Relaxed crystal structures

LiOH (I41/acd), relaxed in r2SCAN:
{"group": "I4_1/acd", "origin": 2, "cell": {"a": 6.004, "c": 10.158}, "sites": [["Li", "8a", 0, 0.25, 0.375], ["Li", "8b", 0, 0.25, 0.125], ["O", "16e", 0.0342, 0, 0.25], ["H", "16e", 0.1955, 0, 0.25]]}

Ni(OH)2 (P41212), relaxed in r2SCAN:
{"group": "P4_12_12", "cell": {"a": 4.229, "c": 7.929}, "sites": [["Ni", "4a", 0.274, 0.274, 0], ["O", "8b", 0.2481, 0.2685, 0.2558], ["H", "8b", 0.4416, 0.2625, 0.3236]]}

Mg(OH)2 (P41212), relaxed in r2SCAN:
{"group": "P4_12_12", "cell": {"a": 4.257, "c": 8.203}, "sites": [["Mg", "4a", 0.2749, 0.2749, 0], ["O", "8b", 0.2532, 0.2678, 0.2504], ["H", "8b", 0.4366, 0.2618, 0.3215]]}

Ni(OH)2 (Cm), relaxed in r2SCAN:
{"group": "Im", "cell": {"a": 5.157, "b": 9.573, "c": 3.01, "beta": 90.9}, "sites": [["Ni", "4b", 0, 0.1426, 0], ["O", "2a", 0.1279, 0, 0.5098], ["O", "2a", 0.6873, 0, 0.0208], ["O", "4b", 0.8567, 0.2619, 0.4968], ["H", "2a", 0.3146, 0, 0.5338], ["H", "2a", 0.6671, 0, 0.3401], ["H", "4b", 0.9749, 0.3417, 0.4946]]}

Ni5O3(OH)4 (C2), relaxed in r2SCAN:
{"group": "C2", "cell": {"a": 9.704, "b": 2.983, "c": 9.106, "beta": 94.61}, "sites": [["Ni", "2a", 0, 0, 0], ["Ni", "4c", 0.0856, 0.5373, 0.2955], ["Ni", "4c", 0.8567, 0.0429, 0.4291], ["O", "4c", 0.1253, 0.5035, 0.0808], ["O", "4c", 0.927, -0.0401, 0.2136], ["O", "4c", 0.2138, 0.0423, 0.3683], ["O", "2b", 0, 0.5375, 0.5], ["H", "4c", 0.2231, 0.5298, 0.0711], ["H", "4c", 0.8577, 0.7236, 0.205]]}

Li5O(OH)3 (Ama2), relaxed in r2SCAN:
{"group": "Ama2", "cell": {"a": 4.926, "b": 8.738, "c": 8.714}, "sites": [["Li", "4a", 0, 0, 0], ["Li", "4a", 0, 0, 0.266], ["Li", "4a", 0, 0, 0.7459], ["Li", "8c", -0.0145, 0.2594, -0.0148], ["O", "4b", 0.25, 0.1284, 0.1305], ["O", "4b", 0.25, 0.8848, 0.8853], ["O", "4b", 0.25, 0.8602, 0.3559], ["O", "4b", 0.25, 0.106, 0.5997], ["H", "4b", 0.25, 0.213, 0.2046], ["H", "4b", 0.25, 0.7803, 0.2788], ["H", "4b", 0.25, 0.0173, 0.5335]]}

LiOH (I-42d), relaxed in r2SCAN:
{"group": "I-42d", "cell": {"a": 6.974, "c": 7.308}, "sites": [["Li", "8d", 0.3418, 0.25, 0.125], ["Li", "8d", 0.9441, 0.25, 0.125], ["O", "16e", 0.0257, 0.2453, 0.8661], ["H", "16e", 0.0885, 0.3673, 0.8841]]}

Ni5O2(OH)6 (Im-3m), relaxed in r2SCAN:
{"group": "Im-3m", "cell": {"a": 8.256}, "sites": [["Ni", "12e", 0.2698, 0, 0], ["Ni", "8c", 0.25, 0.25, 0.25], ["O", "2a", 0, 0, 0], ["O", "6b", 0, 0.5, 0.5], ["O", "24h", 0, 0.2536, 0.2536], ["H", "24h", 0, 0.3398, 0.3398]]}

LiOH (I41/acd), relaxed in HSE06:
{"group": "I4_1/acd", "origin": 2, "cell": {"a": 6.025, "c": 10.173}, "sites": [["Li", "8a", 0, 0.25, 0.375], ["Li", "8b", 0, 0.25, 0.125], ["O", "16e", 0.0329, 0, 0.25], ["H", "16e", 0.1931, 0, 0.25]]}
